Relaxed structures: amorphous Nb73Al21Ti6 oxide

A learned potential made each cell by melting and quenching, and DFT then relaxed it at 0 K.

A cell of the glass, with its volume free (Al6Nb22O68Ti2), relaxed in r2SCAN+rVV10:
98
Lattice="10.9082 0 0 0 10.9082 0 0 0 10.9082" pbc="T T T"
O 2.377 3.211 0.12
O 7.122 2.687 0.208
O 9.086 5.084 0.224
Nb 9.561 7.006 0.173
Nb 4.08 2.56 0.551
O 7.891 7.411 0.738
O 1.71 9.214 0.742
O 8.406 0.449 0.751
Al 10.193 0.67 0.78
O 2.946 0.754 0.819
Al 6.453 8.345 1.116
O 0.624 4.834 1.371
O 10.287 9.993 1.619
O 10.575 7.313 1.745
O 9.024 2.962 2.099
O 0.288 1.39 2.161
Nb 10.883 3.344 2.285
Nb 0.823 8.744 2.262
O 4.54 2.604 2.405
O 5.282 8.019 2.496
O 7.418 9.242 2.527
Al 8.99 9.997 2.808
O 5.287 10.696 2.822
O 1.896 2.949 2.945
O 2.335 7.64 2.874
O 3.774 5.271 2.954
O 1.612 10.165 3.423
O 8.916 0.63 3.615
Nb 3.959 7.077 3.587
Nb 1.626 1.058 3.721
Al 5.069 1.295 3.667
O 6.637 2.02 3.832
Nb 8.385 2.392 3.898
Nb 3.416 3.711 3.937
O 7.74 4.298 3.936
O 10.085 9.033 3.891
O 8.303 6.986 4.011
Nb 6.056 9.454 3.961
O 10.455 3.46 4.107
O 3.407 1.497 4.318
O 5.587 6.304 4.564
Nb 7.268 5.705 4.93
O 4.519 8.618 4.856
O 10.899 6.815 5.02
O 2.206 4.387 5.117
O 5.639 0.182 5.221
O 4.813 3.581 5.241
O 7.62 9.257 5.204
O 0.745 1.464 5.25
O 2.973 6.77 5.342
Nb 9.226 8.14 5.327
O 8.904 2.463 5.858
Al 10.674 2.812 5.918
Nb 1.135 5.833 5.995
O 8.433 6.545 6.374
O 2.227 9.415 6.4
O 0.087 4.432 6.562
O 6.733 4.811 6.74
Nb 3.389 8.202 6.67
Ti 5.322 3.527 6.992
O 10.106 8.515 7.025
Nb 5.481 0.504 7.078
O 4.253 1.803 7.246
O 6.71 2.096 7.218
O 4.806 9.537 7.298
O 1.574 6.937 7.484
Al 8.498 2.342 7.618
O 10.486 2.021 7.697
O 4.415 4.59 8.146
Nb 7.756 6.014 8.172
O 6.901 7.744 8.338
O 4.244 7.346 8.39
O 8.547 3.911 8.528
O 6.483 10.667 8.63
Nb 0.161 8.027 8.657
O 9.332 6.496 8.919
O 2.285 1.216 8.988
O 1.371 9.293 8.954
O 8.326 1.481 9.204
Nb 0.686 2.106 9.236
O 0.894 3.976 9.168
Nb 5.538 8.851 9.161
O 6.637 5.377 9.556
Nb 4.7 5.773 9.709
O 3.903 9.755 9.768
O 0.564 6.586 10.092
O 9.872 8.607 10.054
O 0.393 0.431 10.34
Nb 7.028 0.716 10.406
O 5.184 1.343 10.439
Nb 8.594 3.468 10.417
Nb 2.352 10.59 10.356
Ti 1.457 5.006 10.612
O 3.032 5.885 10.556
O 5.395 7.468 10.65
O 6.431 9.695 10.83
O 10.259 2.518 10.867
O 4.823 4.165 10.878

A cell of the glass, with its volume free (Al6Nb22O68Ti2), relaxed in r2SCAN+rVV10:
98
Lattice="11.1065 0 0 0 11.1065 0 0 0 11.1065" pbc="T T T"
O 8.114 10.941 0.095
O 6.395 6.084 0.44
Al 8.053 6.76 0.624
O 1.283 7.157 0.56
O 3.098 10.237 0.62
O 9.035 2.837 0.693
Nb 10.409 4.283 0.651
O 3.764 4.966 0.715
Ti 6.95 9.642 0.722
Al 5.514 4.616 0.839
O 10.58 8.683 1.027
O 1.337 4.514 1.09
O 10.291 0.719 1.168
O 9.131 5.481 1.195
O 4.564 7.898 1.212
O 7.705 8.252 1.519
O 5.645 10.317 1.774
Al 2.792 4.364 2.094
Nb 4.007 9.303 2.207
O 6.034 4.175 2.445
Nb 0.456 8.107 2.495
Nb 9.767 1.79 2.575
O 10.663 3.475 2.596
O 2.23 8.541 2.622
O 3.21 2.796 2.715
O 11.072 6.32 2.905
O 3.161 10.985 3.205
O 7.978 2.09 3.251
O 3.247 5.55 3.29
Nb 7.203 3.735 3.791
O 10.37 0.684 3.903
O 8.609 4.904 3.891
O 4.665 8.73 3.933
O 10.91 9.152 3.935
Nb 3.116 1.472 3.998
Ti 10.563 5.017 4.092
O 1.232 4.515 4.537
O 1.558 1.738 4.983
Nb 3.074 5.692 5.11
O 7.359 7.432 5.054
O 4.51 1.467 5.27
O 6.227 3.603 5.347
O 4.834 6.416 5.276
O 1.756 7.009 5.271
Nb 10.257 10.385 5.335
O 10.252 3.383 5.427
Nb 5.675 8.143 5.356
O 10.413 6.325 5.468
O 6.362 10.064 5.496
O 3.343 3.86 5.922
O 8.903 0.541 6.019
Nb 0.823 3.236 6.038
O 9.109 9.062 5.959
Nb 8.842 7.083 6.342
Nb 4.815 2.838 6.596
O 8.201 5.322 6.74
O 0.308 10.569 6.723
Nb 7.273 11.054 6.728
Nb 0.865 6.772 7.044
O 0.937 4.929 7.089
O 3.189 6.294 7.215
O 5.103 8.369 7.227
O 6.312 1.469 7.259
O 1.911 8.544 7.385
O 0.989 2.327 7.692
O 10.309 7.342 7.724
O 7.702 7.452 7.861
O 5.933 3.906 8.013
O 4.084 2.225 8.2
O 7.233 10.022 8.225
Nb 7.099 5.458 8.326
Nb 3.321 7.804 8.305
Al 0.396 10.624 8.485
Al 6.432 8.463 8.586
O 1.826 0.346 9.099
O 5.748 6.723 9.068
O 1.423 6.867 9.089
O 3.783 9.548 9.117
O 10.181 0.49 9.163
Nb 5.96 2.239 9.351
O 7.795 1.924 9.505
Nb 1.599 2.451 9.525
O 2.226 4.216 9.467
O 0.156 9.215 9.483
O 8.12 4.935 9.613
O 5.278 0.627 10.062
O 3.577 6.928 10.134
Nb 3.45 11.084 10.185
O 11.02 5.477 10.398
O 9.036 7.429 10.402
Nb 10.862 7.696 10.392
O 6.178 8.748 10.362
O 11.098 2.697 10.453
Nb 9.251 1.183 10.579
Nb 2.108 5.715 10.677
O 2.873 1.822 10.754
O 5.727 3.349 10.769
Al 5.234 7.235 10.795

A cell of the glass, with its volume free (Al7Nb23O70Ti), relaxed in r2SCAN+rVV10:
101
Lattice="11.2419 0 0 0 11.2419 0 0 0 11.2419" pbc="T T T"
Nb 7.703 7.066 0.017
O 10.412 4.524 0.085
O 4.159 8.174 0.123
O 10.797 10.511 0.151
O 8.314 9.352 0.332
Nb 0.25 6.271 0.356
O 1.754 5.195 0.593
O 2.107 0.067 0.723
Al 10.108 8.94 0.667
O 5.713 1.408 1.083
O 8.498 2.914 1.094
O 3.961 3.939 1.222
O 11.079 2.046 1.373
O 0.362 7.939 1.359
O 6.798 7.5 1.61
Nb 10.093 3.705 1.827
O 5.894 9.814 1.834
Nb 4.845 8.174 1.946
O 3.257 9.496 1.958
Nb 7.768 9.759 2.123
O 10.688 5.793 2.24
O 4.469 6.336 2.176
O 7.822 0.339 2.381
O 9.572 8.825 2.414
Nb 2.498 0.088 2.73
Nb 6.037 1.253 2.863
O 2.155 1.868 2.871
Nb 4.51 4.544 2.886
Al 10.643 7.512 3.01
O 4.394 0.43 3.194
O 8.839 4.208 3.232
O 0.637 10.804 3.24
O 5.759 3.084 3.258
O 11.201 3.588 3.517
O 2.957 4.312 3.783
Al 1.616 3.176 3.932
O 4.875 8.335 3.907
O 7.508 9.268 4.03
O 0.729 8.089 4.187
O 9.623 6.76 4.358
O 5.511 5.641 4.466
Nb 9.946 4.977 4.568
O 2.612 10.616 4.645
O 6.751 0.559 4.737
Nb 0.624 10.098 4.979
O 0.616 5.423 5.161
O 3.128 6.889 5.342
Nb 5.038 7.146 5.318
O 10.136 9.422 5.425
O 1.58 2.519 5.527
Nb 6.875 10.16 5.52
O 4.306 1.577 5.683
Nb 1.32 7.021 5.73
Al 3.798 11.134 5.841
O 9.14 4.409 6.125
O 5.082 10.003 6.106
O 6.665 7.871 6.186
O 0.489 0.13 6.382
O 1.559 9.018 6.526
O 6.714 2.92 6.845
O 4.307 4.447 6.859
O 8.132 10.158 6.947
Nb 4.873 2.672 7.044
O 10.947 7.333 7.041
Nb 1.487 1.84 7.213
Nb 9.623 8.93 7.206
O 2.799 0.036 7.321
Al 7.993 3.973 7.356
O 4.743 6.96 7.516
O 1.968 6.274 7.579
O 11.19 2.672 7.82
O 7.055 5.376 7.893
Al 3.58 5.643 7.902
O 2.916 2.654 7.972
Nb 6.665 7.108 8.017
O 8.521 7.714 8.094
Nb 1.431 10.208 8.165
Al 0.457 6.537 8.439
O 10.764 9.686 8.425
O 5.192 1.381 8.456
O 10.85 5.112 8.791
O 8.723 3.54 8.922
O 1.038 0.543 9.159
Ti 10.742 3.483 9.387
O 3.484 4.998 9.547
O 2.273 9.327 9.581
O 6.523 7.593 9.844
O 0.74 7.16 10.024
O 7.347 1.259 10.268
Nb 5.383 1.389 10.32
O 10.007 1.822 10.259
O 1.153 3.004 10.35
O 6.014 3.345 10.351
O 3.657 2.159 10.643
Nb 7.827 3.047 10.572
O 4.611 10.797 10.559
Nb 2.846 3.857 10.83
Nb 0.175 0.972 11.077
O 7.687 5.283 11.102
O 9.614 7.287 11.176
Nb 3.226 9.812 11.177

A cell of the glass, with its volume free (Al6Nb22O68Ti2), relaxed in r2SCAN+rVV10:
98
Lattice="11.0272 0 0 0 11.0272 0 0 0 11.0272" pbc="T T T"
O 9.195 1.161 0.033
Ti 9.758 10.441 0.159
O 1.439 2.926 0.347
O 0.228 5.616 0.301
Nb 4.381 10.663 0.317
Nb 4.207 7.086 0.377
O 10.317 8.547 0.641
Nb 8.231 2.54 0.787
O 3.859 4.34 0.837
O 8.202 6.986 0.793
Nb 0.847 7.289 0.884
O 4.127 8.947 0.946
Ti 0.091 3.927 1.023
O 7.092 4.319 1.047
O 2.781 0.353 1.117
Nb 3.202 2.657 1.089
O 2.624 6.701 1.331
O 5.464 6.27 1.36
O 11.023 11.023 1.492
O 8.415 9.924 1.611
O 5.482 0.12 1.757
Al 5.444 4.506 1.846
O 9.813 2.984 2.084
Nb 8.946 8.273 2.121
O 1.459 8.778 2.196
O 4.932 2.808 2.322
Nb 1.523 10.561 2.385
O 7.541 2.115 2.574
O 0.972 4.403 2.566
O 10.579 6.831 2.551
Al 5.927 1.474 2.788
O 2.284 2.279 2.875
O 7.708 7.46 3.267
O 5.713 5.106 3.619
O 9.988 8.906 3.753
O 9.219 0.779 3.922
O 8.457 4.667 3.945
O 2.99 10.721 3.861
Nb 9.022 2.874 4.02
Al 7.276 5.948 3.972
Nb 1.57 3.52 4.122
O 0.615 10.871 4.074
Nb 10.901 7.039 4.443
O 5.626 1.024 4.488
Al 4.575 10.604 4.576
O 10.778 3.05 4.656
O 3.343 4.153 4.652
O 5.552 9.181 4.734
O 0.991 5.524 4.903
Nb 9.758 10.44 4.91
Nb 4.708 5.226 5.344
O 1.112 8.101 5.3
O 7.935 2.346 5.442
O 3.638 6.743 5.369
O 6.557 6.622 5.456
Nb 1.787 0.139 5.63
O 1.931 1.906 5.552
O 9.474 7.032 5.633
O 8.1 9.67 5.654
Al 6.305 1.924 5.925
Nb 6.698 8.479 5.998
O 5.769 3.637 6.131
O 3.742 10.714 6.11
O 10.886 10.92 6.313
Nb 2.018 6.589 6.546
O 8.432 5.25 7.205
O 2.819 5.04 7.287
O 5.258 5.741 7.327
O 5.897 0.997 7.382
O 0.274 6.068 7.398
O 5.622 9.296 7.47
O 1.97 10.57 7.592
Nb 6.85 4.56 7.71
Nb 9.682 6.864 7.699
O 2.319 7.896 7.744
O 7.741 7.984 7.781
Nb 4.035 10.697 8.04
O 10.64 8.527 8.053
O 7.254 2.863 8.331
O 3.757 1.391 8.453
Al 4.052 5.181 8.516
O 4.902 3.702 8.947
Nb 1.138 9.314 8.872
Nb 5.63 1.99 9.146
Nb 6.863 9.1 9.146
O 9.355 6.32 9.449
O 6.832 5.458 9.461
O 3.193 9.935 9.62
O 5.572 10.802 9.651
O 3.825 6.316 9.772
O 8.348 9.812 9.928
O 0.131 10.447 9.9
O 1.437 8.033 10.298
O 5.954 8.083 10.282
O 6.764 2.048 10.706
O 4.255 1.725 10.812
Nb 8.138 5.52 10.768
O 9.309 3.944 10.877

A cell of the glass, with its volume free (Al7Nb23O72Ti2), relaxed in r2SCAN+rVV10:
104
Lattice="11.3692 0 0 0 11.3692 0 0 0 11.3692" pbc="T T T"
O 11.146 3.921 0.334
Al 7.032 5.879 0.297
O 10.466 0.714 0.847
O 5.976 4.551 0.786
O 5.372 9.435 0.856
Nb 4.165 4.769 1.15
O 3.434 2.993 1.359
Al 4.101 10.568 1.39
O 9.006 9.52 1.48
O 7.44 6.856 1.711
O 10.462 7.07 1.815
O 0.387 9.488 1.805
Al 10.391 10.636 1.766
O 4.685 6.575 1.925
O 5.005 0.419 2.287
Nb 8.893 7.947 2.386
O 3.037 9.735 2.567
O 2.928 4.824 2.783
O 2.418 0.825 2.864
O 0.536 2.532 2.907
Nb 0.499 7.969 2.873
Nb 2.439 2.794 3.04
O 2.161 7.196 3.013
O 6.426 2.571 3.225
O 9.056 2.336 3.329
Nb 5.872 6.925 3.304
O 9.024 5.114 3.357
O 10.342 11.214 3.437
O 7.31 8.334 3.747
Nb 7.784 3.761 3.814
O 6.359 5.237 3.774
O 10.087 8.499 3.839
Nb 5.583 1.009 3.895
Nb 2.373 10.708 3.984
O 6.987 11.187 4.127
Nb 10.64 1.969 4.247
O 0.341 6.079 4.19
O 3.991 2.402 4.261
Ti 2.184 5.742 4.3
O 0.927 9.29 4.473
Al 10.247 5.255 4.641
O 4.2 10.874 4.595
O 1.948 3.761 4.727
O 4.835 7.501 4.692
O 0.921 0.626 4.942
Al 7.322 9.679 4.907
O 10.567 3.578 5.124
Nb 10.488 10.257 5.123
O 3.674 5.194 5.498
O 7.644 3.68 5.631
O 9.767 0.773 5.702
Al 3.547 3.379 5.724
O 8.875 9.636 5.678
O 9.36 6.127 5.836
O 2.256 7.215 5.833
O 5.445 0.838 6.175
O 2.507 10.316 6.205
O 6.388 9.662 6.415
Nb 4.536 10.46 6.543
Nb 4.201 6.776 6.598
O 2.838 2.034 6.73
O 11.003 7.903 6.703
O 5.091 3.388 6.827
O 6.006 6.077 6.82
Nb 1.325 8.61 6.808
O 0.103 10.386 6.81
Nb 1.442 0.799 6.985
O 4.178 8.578 7.128
Nb 6.788 4.443 7.236
O 0.027 1.878 7.263
Nb 9.458 6.858 7.543
Nb 9.512 1.155 7.723
O 8.419 2.601 7.882
O 8.257 8.153 7.938
Al 7.403 9.672 7.916
O 8.481 11.025 7.931
O 8.331 5.254 8.029
Nb 5.012 1.74 8.081
O 3.549 6.121 8.199
O 4.217 11.227 8.152
O 1.641 8.03 8.502
O 1.726 0.142 8.72
O 6.426 1.242 8.902
O 6.458 3.899 9.026
O 10.408 6.469 9.106
O 6.266 9.601 9.249
O 1.42 4.952 9.278
O 10.321 1.038 9.44
O 10.24 3.736 9.397
O 3.78 2.128 9.495
Nb 8.328 3.722 9.759
Nb 2.458 6.679 9.79
Ti 2.603 0.912 10.163
Nb 11.303 5.201 10.296
O 3.625 8.131 10.255
O 6.276 7.051 10.622
Nb 5.4 8.646 10.564
O 1.212 1.843 10.857
O 8.425 5.235 10.866
Nb 10.708 2.076 11.003
O 8.619 2.468 11.027
O 3.468 5.469 10.994
O 0.991 6.744 10.984
O 3.331 11.129 11.314

A cell of the glass, with its volume free (Al6Nb22O68Ti2), relaxed in r2SCAN+rVV10:
98
Lattice="11.1012 0 0 0 11.1012 0 0 0 11.1012" pbc="T T T"
O 8.692 1.741 0.162
O 5.98 4.717 0.184
Nb 7.255 2.868 0.266
Nb 7.834 8.697 0.348
O 3.819 3.226 0.368
O 10.192 5.891 0.449
O 2.12 9.768 0.723
O 3.37 5.652 0.788
Nb 2.634 8.013 0.831
O 5.979 1.376 0.945
O 10.883 10.923 0.894
O 1.087 4.142 1.105
Al 9.378 0.585 1.224
O 8.093 10.507 1.31
Nb 3.731 1.473 1.474
O 1.216 7.058 1.52
Nb 4.655 4.702 1.644
O 5.995 9.083 1.574
O 8.324 7.748 1.864
O 1.98 1.401 2.016
O 7.469 3.57 1.972
Nb 6.242 10.896 2.048
Nb 0.1 5.506 2.082
O 3.705 8.167 2.31
O 5.826 6.182 2.362
O 4.348 11.099 2.445
O 4.443 2.933 2.697
Ti 0.588 0.411 2.781
O 9.928 1.208 2.799
O 9.892 4.516 3.01
Nb 5.396 7.743 3.208
O 0.58 9.819 3.327
O 10.447 6.995 3.438
O 3.724 5.108 3.474
Al 7.861 4.306 3.56
Al 8.635 7.513 3.579
O 1.254 5.376 3.659
O 6.8 11.088 3.743
O 6.9 8.408 4.138
O 6.17 4.244 4.22
O 8.333 5.891 4.276
O 9.185 9.056 4.339
O 0.677 1.154 4.475
O 8.477 3.027 4.617
Nb 2.652 6.228 4.733
O 4.347 7.331 4.675
Nb 9.764 1.76 4.813
Nb 4.535 3.75 4.819
O 1.738 7.895 4.754
Nb 0.014 8.712 4.808
Al 7.719 10.014 4.875
Nb 10.332 5.351 4.972
O 3.011 2.491 5.146
O 0.033 3.508 5.144
O 8.864 0.283 5.216
O 10.299 7.212 5.827
O 3.62 5.066 5.981
Nb 1.393 2.364 6.07
O 1.176 5.754 6.063
O 0.137 9.816 6.319
O 5.359 3.208 6.547
O 6.93 10.185 6.474
O 9.468 5.051 6.572
O 10.518 1.61 6.715
O 1.684 0.877 7.268
O 1.529 3.683 7.417
Al 9.525 6.639 7.374
O 8.423 8.018 7.434
Ti 10.894 0.007 7.605
O 2.956 7.085 7.704
Nb 1.804 5.55 7.867
Nb 7.618 9.522 8.044
O 0.083 6.671 8.161
O 5.731 8.41 8.153
O 9.266 10.583 8.154
O 3.828 1.949 8.33
Nb 4.999 3.53 8.348
O 6.096 5.256 8.442
Nb 4.018 8.383 8.627
O 3.378 10.135 8.565
O 3.404 4.57 8.982
Nb 2.65 0.775 9.095
O 8.957 6.258 9.117
O 0.766 10.925 9.335
O 6.131 2.719 9.531
O 1.199 5.467 9.812
O 1.679 2.446 9.925
Nb 7.209 5.589 9.858
O 7.182 9.807 9.906
Nb 10.65 6.911 10.068
O 8.274 4.115 10.329
O 0.895 8.258 10.284
O 3.86 7.868 10.396
O 9.498 8.451 10.543
Nb 2.204 4.004 10.697
O 6.871 7.234 10.674
O 3.471 0.706 10.808
Al 0.649 9.963 10.82
